Relaxed structures from a DFT study of the ligand transfer F* + Al(CH3)3 → CH3* + AlF(CH3)2, which hands CH3 to a top Al atom (originally bonded to 6 F) on α-AlF3(01-12) at its sixfold site

They can include metastable forms and reference structures, such as a clean host or a free molecule. Learned potentials proposed many of the starting structures, and made any amorphous part.

A slab (Al49C3F144H9), relaxed in r2SCAN+rVV10 with the first 56 atoms held:
205
Lattice="13.872 0 0 0.5614 13.8607 0 0 0 27.5" pbc="T T F"
F 6.68 0.451 6
F 13.616 0.451 6.001
F 3.353 3.916 6
F 10.285 3.914 6.001
F 6.958 7.379 6.001
F 13.898 7.383 6
F 3.633 10.847 6
F 10.57 10.849 6
F 1.965 0.369 7.363
F 8.901 0.369 7.363
F 3.991 1.794 7.396
F 10.927 1.794 7.397
F 5.574 3.834 7.363
F 12.509 3.834 7.362
F 0.663 5.26 7.395
F 7.6 5.259 7.396
F 2.246 7.3 7.363
F 9.181 7.299 7.362
F 4.272 8.725 7.396
F 11.207 8.725 7.395
F 5.854 10.765 7.363
F 12.791 10.765 7.363
F 0.944 12.19 7.396
F 7.88 12.19 7.396
Al 0.153 0.141 7.579
Al 7.089 0.141 7.579
Al 3.762 3.606 7.579
Al 10.697 3.606 7.58
Al 0.434 7.072 7.579
Al 7.37 7.071 7.579
Al 4.042 10.536 7.579
Al 10.978 10.537 7.579
Al 3.605 0.18 7.966
Al 10.541 0.18 7.967
Al 0.277 3.646 7.966
Al 7.214 3.645 7.967
Al 3.886 7.111 7.966
Al 10.822 7.111 7.965
Al 0.559 10.576 7.966
Al 7.494 10.576 7.966
F 6.93 1.913 8.076
F 13.866 1.913 8.076
F 2.002 3.298 8.083
F 8.938 3.297 8.086
F 3.603 5.378 8.076
F 10.539 5.378 8.075
F 5.611 6.763 8.085
F 12.546 6.763 8.082
F 7.211 8.843 8.075
F 14.147 8.843 8.077
F 2.283 10.227 8.084
F 9.219 10.228 8.083
F 3.883 12.308 8.076
F 10.819 12.308 8.077
F 5.891 13.693 8.084
F 12.827 13.693 8.084
F 4.137 3.344 9.424
F 11.08 3.337 9.421
F 0.81 6.806 9.424
F 7.748 6.801 9.417
F 4.417 10.27 9.423
F 11.361 10.262 9.419
F 1.1 13.732 9.415
F 8.008 13.762 9.476
F 3.317 0.608 9.619
F 10.225 0.616 9.607
F 6.901 4.048 9.619
F 13.831 4.074 9.613
F 3.567 7.535 9.614
F 10.509 7.532 9.615
F 7.181 10.994 9.614
F 14.116 11.001 9.615
F 12.401 0.603 10.845
F 0.666 2.021 10.878
F 2.124 4.071 10.872
F 9.068 4.058 10.869
F 4.269 5.486 10.883
F 11.209 5.476 10.889
F 5.732 7.533 10.876
F 12.671 7.526 10.878
F 0.945 8.949 10.885
F 7.884 8.937 10.864
F 2.407 10.996 10.882
F 9.351 10.981 10.875
F 4.556 12.413 10.882
F 11.514 12.406 10.862
F 5.469 0.603 10.97
F 7.608 2.01 10.961
Al 0.276 0.279 11.127
Al 3.878 3.745 11.142
Al 10.814 3.736 11.134
Al 0.551 7.209 11.14
Al 7.485 7.206 11.132
Al 4.164 10.675 11.139
Al 11.099 10.67 11.131
Al 7.222 0.267 11.259
Al 10.69 0.276 11.318
Al 0.415 3.749 11.346
Al 10.956 7.207 11.349
Al 0.696 10.679 11.35
Al 7.633 10.664 11.347
Al 3.748 0.285 11.358
Al 7.349 3.743 11.356
Al 4.02 7.214 11.35
F 10.445 2.035 11.617
F 3.48 2.052 11.613
F 5.591 3.433 11.621
F 12.533 3.422 11.61
F 7.095 5.514 11.592
F 14.034 5.511 11.616
F 2.265 6.89 11.614
F 9.205 6.885 11.61
F 3.766 8.976 11.612
F 10.715 8.971 11.617
F 5.875 10.339 11.608
F 12.816 10.35 11.612
F 7.387 12.407 11.63
F 14.314 12.443 11.612
F 2.544 13.82 11.596
F 9.53 13.784 11.617
F 13.827 0.744 12.868
F 3.55 4.217 12.875
F 10.506 4.18 12.882
F 7.178 7.664 12.871
F 14.111 7.677 12.878
F 3.853 11.134 12.876
F 10.801 11.147 12.867
F 11.156 0.02 13.032
F 7.013 0.647 13.007
F 4.074 0.007 13.073
F 0.801 3.476 13.067
F 7.762 3.552 13.065
F 4.402 6.941 13.072
F 11.349 6.923 13.068
F 8.019 10.332 13.056
F 1.076 10.411 13.075
F 8.185 12.46 14.324
F 2.109 0.658 14.418
F 9.161 0.688 14.389
F 4.252 2.167 14.428
F 12.653 4.115 14.391
F 5.705 4.17 14.404
F 0.929 5.616 14.417
F 7.887 5.627 14.449
F 2.388 7.575 14.428
F 9.338 7.578 14.402
F 4.534 9.076 14.409
F 11.507 9.067 14.372
F 6 11.021 14.445
F 12.941 11.041 14.436
F 1.217 12.546 14.413
Al 0.386 0.423 14.51
Al 3.972 3.897 14.522
Al 10.912 3.903 14.531
Al 0.648 7.354 14.526
Al 7.589 7.356 14.521
Al 4.257 10.815 14.527
Al 11.204 10.795 14.509
F 11.237 2.15 14.556
Al 7.367 0.349 14.823
Al 10.851 0.381 14.806
Al 3.881 0.401 14.908
Al 0.546 3.87 14.901
Al 7.465 3.872 14.893
Al 4.158 7.334 14.914
Al 11.096 7.34 14.899
Al 0.838 10.796 14.916
Al 7.781 10.794 14.88
F 5.612 0.046 15.033
F 7.118 2.135 15.009
F 12.623 0.087 15.101
F 0.225 2.065 15.12
F 2.337 3.571 15.101
F 9.297 3.559 15.114
F 3.825 5.541 15.139
F 10.788 5.541 15.143
F 5.957 7.029 15.09
F 12.895 7.024 15.1
F 0.514 9 15.138
F 7.468 8.99 15.135
F 2.625 10.475 15.099
F 9.598 10.461 15.096
F 4.091 12.45 15.133
F 11.07 12.472 15.085
F 10.645 0.67 16.55
F 3.564 0.81 16.493
F 0.221 4.271 16.484
F 7.208 4.263 16.495
F 3.874 7.756 16.498
F 10.81 7.784 16.477
F 0.543 11.23 16.498
F 7.541 11.176 16.488
H 9.105 13.08 16.61
C 7.895 0.09 16.76
H 8.334 1.07 16.97
H 7.649 13.705 17.443
H 10.307 11.253 17.644
H 11.972 11.863 17.747
Al 10.33 13.81 18.015
C 10.959 11.971 18.153
H 9.544 2.307 19.001
H 11.013 11.643 19.194
C 9.725 1.302 19.394
H 10.659 1.334 19.96
H 8.928 1.098 20.115

A slab (Al49C3F144H9), relaxed in r2SCAN+rVV10 with the first 56 atoms held:
205
Lattice="13.872 0 0 0.5614 13.8607 0 0 0 27.5" pbc="T T F"
F 6.68 0.451 6
F 13.616 0.451 6.001
F 3.353 3.916 6
F 10.285 3.914 6.001
F 6.958 7.379 6.001
F 13.898 7.383 6
F 3.633 10.847 6
F 10.57 10.849 6
F 1.965 0.369 7.363
F 8.901 0.369 7.363
F 3.991 1.794 7.396
F 10.927 1.794 7.397
F 5.574 3.834 7.363
F 12.509 3.834 7.362
F 0.663 5.26 7.395
F 7.6 5.259 7.396
F 2.246 7.3 7.363
F 9.181 7.299 7.362
F 4.272 8.725 7.396
F 11.207 8.725 7.395
F 5.854 10.765 7.363
F 12.791 10.765 7.363
F 0.944 12.19 7.396
F 7.88 12.19 7.396
Al 0.153 0.141 7.579
Al 7.089 0.141 7.579
Al 3.762 3.606 7.579
Al 10.697 3.606 7.58
Al 0.434 7.072 7.579
Al 7.37 7.071 7.579
Al 4.042 10.536 7.579
Al 10.978 10.537 7.579
Al 3.605 0.18 7.966
Al 10.541 0.18 7.967
Al 0.277 3.646 7.966
Al 7.214 3.645 7.967
Al 3.886 7.111 7.966
Al 10.822 7.111 7.965
Al 0.559 10.576 7.966
Al 7.494 10.576 7.966
F 6.93 1.913 8.076
F 13.866 1.913 8.076
F 2.002 3.298 8.083
F 8.938 3.297 8.086
F 3.603 5.378 8.076
F 10.539 5.378 8.075
F 5.611 6.763 8.085
F 12.546 6.763 8.082
F 7.211 8.843 8.075
F 14.147 8.843 8.077
F 2.283 10.227 8.084
F 9.219 10.228 8.083
F 3.883 12.308 8.076
F 10.819 12.308 8.077
F 5.891 13.693 8.084
F 12.827 13.693 8.084
F 4.137 3.344 9.425
F 11.081 3.336 9.421
F 0.81 6.805 9.424
F 7.748 6.802 9.418
F 4.417 10.27 9.422
F 11.36 10.261 9.419
F 1.1 13.732 9.415
F 8.008 13.762 9.476
F 3.316 0.608 9.619
F 10.225 0.617 9.606
F 6.9 4.048 9.619
F 13.833 4.073 9.614
F 3.568 7.535 9.615
F 10.508 7.533 9.615
F 7.181 10.992 9.615
F 14.116 11.001 9.615
F 12.401 0.602 10.845
F 0.667 2.021 10.879
F 2.124 4.071 10.874
F 9.068 4.058 10.868
F 4.269 5.486 10.884
F 11.209 5.477 10.887
F 5.732 7.533 10.876
F 12.671 7.526 10.878
F 0.945 8.949 10.885
F 7.884 8.937 10.866
F 2.407 10.996 10.88
F 9.351 10.981 10.875
F 4.556 12.413 10.882
F 11.513 12.405 10.859
F 5.469 0.604 10.969
F 7.608 2.01 10.962
Al 0.276 0.279 11.126
Al 3.878 3.745 11.143
Al 10.814 3.736 11.134
Al 0.551 7.209 11.139
Al 7.485 7.206 11.133
Al 4.164 10.675 11.139
Al 11.099 10.67 11.131
Al 7.222 0.267 11.258
Al 10.689 0.275 11.316
Al 0.415 3.75 11.347
Al 10.956 7.208 11.349
Al 0.696 10.679 11.349
Al 7.633 10.664 11.349
Al 3.748 0.285 11.358
Al 7.349 3.744 11.356
Al 4.02 7.214 11.351
F 10.446 2.034 11.618
F 3.48 2.052 11.613
F 5.591 3.434 11.622
F 12.534 3.422 11.611
F 7.095 5.514 11.591
F 14.034 5.511 11.617
F 2.265 6.89 11.614
F 9.204 6.885 11.61
F 3.766 8.976 11.612
F 10.715 8.972 11.618
F 5.875 10.339 11.609
F 12.815 10.35 11.613
F 7.387 12.407 11.629
F 14.314 12.443 11.611
F 2.545 13.819 11.596
F 9.53 13.784 11.615
F 13.827 0.744 12.867
F 3.551 4.217 12.877
F 10.505 4.183 12.879
F 7.177 7.663 12.872
F 14.111 7.675 12.879
F 3.852 11.135 12.876
F 10.798 11.15 12.867
F 11.156 0.01 13.03
F 7.012 0.645 13.005
F 4.075 0.008 13.072
F 0.8 3.479 13.07
F 7.763 3.558 13.064
F 4.402 6.942 13.073
F 11.349 6.925 13.067
F 8.02 10.334 13.058
F 1.077 10.409 13.073
F 8.186 12.462 14.329
F 2.11 0.657 14.417
F 9.161 0.682 14.382
F 4.252 2.168 14.43
F 12.652 4.116 14.394
F 5.704 4.172 14.407
F 0.927 5.615 14.432
F 2.386 7.576 14.425
F 9.337 7.58 14.399
F 4.534 9.077 14.408
F 11.505 9.069 14.374
F 6.001 11.022 14.445
F 12.941 11.042 14.43
F 1.218 12.545 14.408
Al 0.387 0.421 14.508
F 11.237 2.148 14.532
Al 3.971 3.898 14.525
Al 10.912 3.902 14.529
F 7.886 5.628 14.457
Al 0.647 7.354 14.527
Al 7.588 7.357 14.523
Al 4.258 10.816 14.526
Al 11.204 10.798 14.508
Al 7.368 0.35 14.823
Al 10.852 0.38 14.799
Al 3.882 0.401 14.908
Al 0.543 3.868 14.907
Al 7.465 3.872 14.893
Al 4.156 7.336 14.914
Al 11.094 7.34 14.898
Al 0.838 10.796 14.913
Al 7.782 10.796 14.884
F 5.612 0.046 15.033
F 7.117 2.136 14.999
F 12.623 0.085 15.098
F 0.225 2.062 15.119
F 2.336 3.572 15.105
F 9.298 3.555 15.113
F 3.824 5.542 15.141
F 10.786 5.541 15.14
F 5.956 7.032 15.094
F 12.892 7.027 15.101
F 0.513 9.001 15.136
F 7.469 8.992 15.137
F 2.625 10.475 15.095
F 9.6 10.465 15.101
F 4.091 12.451 15.133
F 11.076 12.471 15.099
F 10.647 0.694 16.535
F 3.564 0.81 16.493
F 0.209 4.251 16.493
F 7.21 4.253 16.498
F 3.871 7.758 16.498
F 10.806 7.782 16.476
F 0.541 11.232 16.493
F 7.539 11.179 16.491
H 9.107 13.103 16.649
C 7.892 0.114 16.765
H 8.324 1.101 16.954
H 7.643 13.745 17.451
H 10.322 11.352 17.775
H 11.975 11.972 17.928
Al 9.765 0.062 18.031
C 10.945 12.096 18.283
H 9.398 2.459 18.862
C 9.77 1.526 19.295
H 10.95 11.815 19.339
H 10.782 1.721 19.663
H 9.152 1.316 20.172

A slab (Al49C3F144H9), relaxed in r2SCAN+rVV10 with the first 56 atoms held:
205
Lattice="13.872 0 0 0.5614 13.8607 0 0 0 27.5" pbc="T T F"
F 6.68 0.451 6
F 13.616 0.451 6.001
F 3.353 3.916 6
F 10.285 3.914 6.001
F 6.958 7.379 6.001
F 13.898 7.383 6
F 3.633 10.847 6
F 10.57 10.849 6
F 1.965 0.369 7.363
F 8.901 0.369 7.363
F 3.991 1.794 7.396
F 10.927 1.794 7.397
F 5.574 3.834 7.363
F 12.509 3.834 7.362
F 0.663 5.26 7.395
F 7.6 5.259 7.396
F 2.246 7.3 7.363
F 9.181 7.299 7.362
F 4.272 8.725 7.396
F 11.207 8.725 7.395
F 5.854 10.765 7.363
F 12.791 10.765 7.363
F 0.944 12.19 7.396
F 7.88 12.19 7.396
Al 0.153 0.141 7.579
Al 7.089 0.141 7.579
Al 3.762 3.606 7.579
Al 10.697 3.606 7.58
Al 0.434 7.072 7.579
Al 7.37 7.071 7.579
Al 4.042 10.536 7.579
Al 10.978 10.537 7.579
Al 3.605 0.18 7.966
Al 10.541 0.18 7.967
Al 0.277 3.646 7.966
Al 7.214 3.645 7.967
Al 3.886 7.111 7.966
Al 10.822 7.111 7.965
Al 0.559 10.576 7.966
Al 7.494 10.576 7.966
F 6.93 1.913 8.076
F 13.866 1.913 8.076
F 2.002 3.298 8.083
F 8.938 3.297 8.086
F 3.603 5.378 8.076
F 10.539 5.378 8.075
F 5.611 6.763 8.085
F 12.546 6.763 8.082
F 7.211 8.843 8.075
F 14.147 8.843 8.077
F 2.283 10.227 8.084
F 9.219 10.228 8.083
F 3.883 12.308 8.076
F 10.819 12.308 8.077
F 5.891 13.693 8.084
F 12.827 13.693 8.084
F 4.142 3.338 9.417
F 0.814 6.804 9.421
F 7.745 6.81 9.424
F 4.42 10.272 9.423
F 11.356 10.263 9.416
F 1.098 13.726 9.419
F 8.028 13.733 9.423
F 11.049 3.361 9.476
F 3.295 0.604 9.616
F 10.218 0.606 9.609
F 6.928 4.074 9.618
F 13.848 4.07 9.614
F 3.57 7.539 9.613
F 10.508 7.516 9.618
F 7.177 11.003 9.614
F 14.115 11.001 9.615
F 5.461 0.602 10.889
F 12.395 0.58 10.87
F 0.689 2.005 10.87
F 7.608 2.015 10.882
F 2.139 4.068 10.867
F 4.275 5.487 10.878
F 5.732 7.538 10.874
F 12.673 7.525 10.867
F 0.945 8.946 10.881
F 7.878 8.952 10.881
F 2.408 10.995 10.876
F 9.341 10.997 10.876
F 4.557 12.414 10.882
F 11.491 12.402 10.852
F 9.076 4.061 10.98
F 11.211 5.472 10.953
Al 0.278 0.275 11.131
Al 7.214 0.279 11.138
Al 3.883 3.745 11.133
Al 0.548 7.201 11.138
Al 7.485 7.211 11.142
Al 4.159 10.675 11.139
Al 11.094 10.667 11.129
Al 10.679 0.267 11.324
Al 0.428 3.738 11.349
Al 10.833 3.731 11.258
Al 4.021 7.215 11.348
Al 0.695 10.673 11.347
Al 7.628 10.678 11.348
Al 3.745 0.284 11.35
Al 7.352 3.75 11.358
Al 10.958 7.205 11.355
F 3.491 2.044 11.614
F 10.438 2.003 11.638
F 5.592 3.418 11.586
F 12.572 3.38 11.606
F 7.087 5.517 11.612
F 14.046 5.502 11.618
F 2.268 6.891 11.61
F 9.198 6.899 11.617
F 3.77 8.979 11.614
F 10.705 8.979 11.598
F 5.875 10.357 11.615
F 12.812 10.355 11.612
F 7.379 12.442 11.615
F 14.322 12.437 11.615
F 2.554 13.811 11.617
F 9.489 13.8 11.609
F 6.937 0.743 12.884
F 13.825 0.741 12.868
F 3.596 4.211 12.874
F 7.163 7.685 12.876
F 14.114 7.675 12.873
F 3.851 11.144 12.877
F 10.787 11.146 12.868
F 10.623 4.103 13.004
F 11.612 13.776 13.046
F 4.143 0.007 13.068
F 0.872 3.457 13.054
F 7.646 3.473 13.077
F 4.408 6.948 13.068
F 11.365 6.996 13.061
F 1.091 10.404 13.068
F 8.012 10.402 13.071
F 12.741 4.113 14.338
F 2.128 0.649 14.391
F 11.201 2.022 14.377
F 4.28 2.145 14.398
F 0.972 5.623 14.42
F 7.851 5.63 14.44
F 2.392 7.598 14.41
F 9.316 7.623 14.397
F 4.539 9.087 14.411
F 11.505 9.084 14.404
F 6.002 11.041 14.442
F 12.946 11.053 14.392
F 1.241 12.544 14.4
F 8.154 12.538 14.38
Al 0.393 0.417 14.505
Al 7.298 0.409 14.536
Al 3.979 3.886 14.528
F 5.714 4.116 14.505
Al 0.65 7.353 14.521
Al 7.584 7.364 14.524
Al 4.257 10.82 14.526
Al 11.206 10.8 14.507
F 9.065 0.595 14.578
Al 10.855 0.347 14.821
Al 11.007 3.839 14.821
Al 3.883 0.407 14.901
Al 0.562 3.873 14.883
Al 7.497 3.865 14.915
Al 4.15 7.338 14.907
Al 11.087 7.334 14.893
Al 0.835 10.798 14.901
Al 7.772 10.798 14.906
F 9.229 3.505 14.971
F 10.734 5.603 15.042
F 5.675 0.068 15.102
F 12.633 0.053 15.093
F 0.244 2.047 15.132
F 7.155 2.042 15.143
F 2.363 3.54 15.093
F 3.827 5.542 15.118
F 5.95 7.045 15.099
F 12.904 7.025 15.104
F 0.517 9.006 15.129
F 7.448 9.01 15.147
F 2.631 10.495 15.109
F 9.579 10.494 15.083
F 4.122 12.468 15.127
F 11.09 12.446 15.157
F 3.58 0.828 16.481
F 7.277 4.232 16.527
F 0.32 4.253 16.489
F 3.859 7.755 16.491
F 10.811 7.79 16.474
F 0.519 11.243 16.475
F 7.526 11.257 16.487
F 10.652 0.678 16.557
H 12.168 2.697 16.706
C 11.353 3.428 16.769
H 10.347 3.093 17.049
H 11.67 4.25 17.406
H 13.433 0.386 17.719
Al 11.179 1.565 18.081
C 12.951 0.925 18.541
H 8.746 2.127 18.68
H 13.622 1.742 18.822
C 9.599 1.674 19.193
H 12.923 0.229 19.383
H 9.287 0.68 19.527
H 9.775 2.266 20.095

A slab (Al48CF143H3), relaxed in r2SCAN+rVV10 with the first 56 atoms held:
195
Lattice="13.872 0 0 0.5614 13.8607 0 0 0 27.5" pbc="T T F"
F 6.68 0.451 6
F 13.616 0.451 6.001
F 3.353 3.916 6
F 10.285 3.914 6.001
F 6.958 7.379 6.001
F 13.898 7.383 6
F 3.633 10.847 6
F 10.57 10.849 6
F 1.965 0.369 7.363
F 8.901 0.369 7.363
F 3.991 1.794 7.396
F 10.927 1.794 7.397
F 5.574 3.834 7.363
F 12.509 3.834 7.362
F 0.663 5.26 7.395
F 7.6 5.259 7.396
F 2.246 7.3 7.363
F 9.181 7.299 7.362
F 4.272 8.725 7.396
F 11.207 8.725 7.395
F 5.854 10.765 7.363
F 12.791 10.765 7.363
F 0.944 12.19 7.396
F 7.88 12.19 7.396
Al 0.153 0.141 7.579
Al 7.089 0.141 7.579
Al 3.762 3.606 7.579
Al 10.697 3.606 7.58
Al 0.434 7.072 7.579
Al 7.37 7.071 7.579
Al 4.042 10.536 7.579
Al 10.978 10.537 7.579
Al 3.605 0.18 7.966
Al 10.541 0.18 7.967
Al 0.277 3.646 7.966
Al 7.214 3.645 7.967
Al 3.886 7.111 7.966
Al 10.822 7.111 7.965
Al 0.559 10.576 7.966
Al 7.494 10.576 7.966
F 6.93 1.913 8.076
F 13.866 1.913 8.076
F 2.002 3.298 8.083
F 8.938 3.297 8.086
F 3.603 5.378 8.076
F 10.539 5.378 8.075
F 5.611 6.763 8.085
F 12.546 6.763 8.082
F 7.211 8.843 8.075
F 14.147 8.843 8.077
F 2.283 10.227 8.084
F 9.219 10.228 8.083
F 3.883 12.308 8.076
F 10.819 12.308 8.077
F 5.891 13.693 8.084
F 12.827 13.693 8.084
F 4.14 3.339 9.424
F 11.077 3.34 9.422
F 0.812 6.803 9.423
F 7.748 6.804 9.424
F 4.421 10.269 9.424
F 11.357 10.271 9.424
F 1.093 13.734 9.424
F 8.029 13.734 9.422
F 3.295 0.603 9.616
F 10.238 0.594 9.623
F 6.9 4.07 9.615
F 13.838 4.07 9.615
F 3.575 7.533 9.616
F 10.51 7.534 9.615
F 7.182 10.998 9.615
F 14.12 10.998 9.616
F 5.459 0.596 10.878
F 12.395 0.596 10.89
F 0.67 2.015 10.879
F 7.604 2.016 10.88
F 2.131 4.062 10.878
F 9.065 4.063 10.876
F 4.277 5.48 10.883
F 11.213 5.48 10.879
F 5.739 7.527 10.88
F 12.675 7.526 10.88
F 0.95 8.943 10.88
F 7.884 8.944 10.882
F 2.413 10.991 10.878
F 9.347 10.991 10.878
F 4.559 12.41 10.884
F 11.496 12.41 10.895
Al 0.274 0.275 11.14
Al 7.212 0.275 11.138
Al 3.882 3.74 11.141
Al 10.818 3.74 11.138
Al 0.555 7.205 11.141
Al 7.491 7.206 11.141
Al 4.164 10.671 11.141
Al 11.1 10.672 11.141
Al 0.417 3.743 11.35
Al 7.353 3.744 11.35
Al 3.746 0.278 11.352
Al 10.684 0.278 11.379
Al 4.026 7.209 11.352
Al 10.962 7.208 11.351
Al 0.699 10.672 11.351
Al 7.634 10.674 11.35
F 3.496 2.042 11.615
F 10.429 2.046 11.615
F 5.599 3.421 11.612
F 12.536 3.421 11.611
F 7.103 5.507 11.615
F 14.041 5.507 11.615
F 2.272 6.885 11.612
F 9.208 6.885 11.611
F 3.776 8.972 11.616
F 10.713 8.971 11.613
F 5.88 10.349 11.611
F 12.818 10.347 11.611
F 7.384 12.437 11.613
F 14.324 12.435 11.615
F 2.555 13.815 11.61
F 9.486 13.817 11.615
F 6.901 0.743 12.874
F 13.85 0.743 12.874
F 3.576 4.204 12.879
F 10.509 4.213 12.871
F 7.185 7.668 12.88
F 14.12 7.668 12.879
F 3.859 11.135 12.879
F 10.79 11.129 12.876
F 4.136 0.007 13.072
F 11.059 0.018 13.097
F 0.813 3.474 13.068
F 7.741 3.475 13.069
F 4.417 6.934 13.071
F 11.35 6.934 13.07
F 1.096 10.389 13.066
F 8.018 10.393 13.068
F 2.127 0.631 14.429
F 4.268 2.141 14.414
F 11.213 2.154 14.426
F 5.726 4.097 14.425
F 12.669 4.11 14.402
F 0.943 5.607 14.425
F 7.868 5.606 14.423
F 2.401 7.562 14.412
F 9.335 7.556 14.421
F 4.546 9.069 14.411
F 11.488 9.065 14.41
F 6.009 11.019 14.433
F 12.952 11.014 14.401
F 1.242 12.529 14.384
F 8.148 12.528 14.391
Al 0.386 0.405 14.519
Al 7.311 0.406 14.519
F 9.049 0.617 14.454
Al 3.983 3.877 14.528
Al 10.926 3.883 14.516
Al 0.659 7.345 14.528
Al 7.592 7.344 14.53
Al 4.266 10.807 14.529
Al 11.207 10.802 14.521
Al 3.889 0.394 14.917
Al 0.554 3.857 14.91
Al 7.491 3.857 14.911
Al 4.162 7.325 14.913
Al 11.102 7.324 14.913
Al 0.841 10.794 14.903
Al 7.779 10.788 14.91
Al 10.822 0.407 15.02
F 5.688 0.084 15.099
F 12.648 0.063 15.101
F 0.249 2.056 15.12
F 7.182 2.056 15.122
F 2.356 3.554 15.101
F 9.294 3.561 15.089
F 3.857 5.524 15.13
F 10.798 5.524 15.133
F 5.963 7.023 15.101
F 12.903 7.02 15.098
F 0.536 8.991 15.136
F 7.468 8.989 15.138
F 2.64 10.483 15.102
F 9.575 10.471 15.084
F 11.084 12.429 15.147
F 4.142 12.454 15.133
F 3.611 0.817 16.499
F 0.249 4.261 16.493
F 7.211 4.252 16.501
F 3.864 7.744 16.492
F 10.811 7.744 16.494
F 0.544 11.236 16.478
F 7.511 11.225 16.492
C 10.55 0.893 16.886
H 9.662 1.511 17.057
H 11.397 1.463 17.284
H 10.45 0.024 17.542
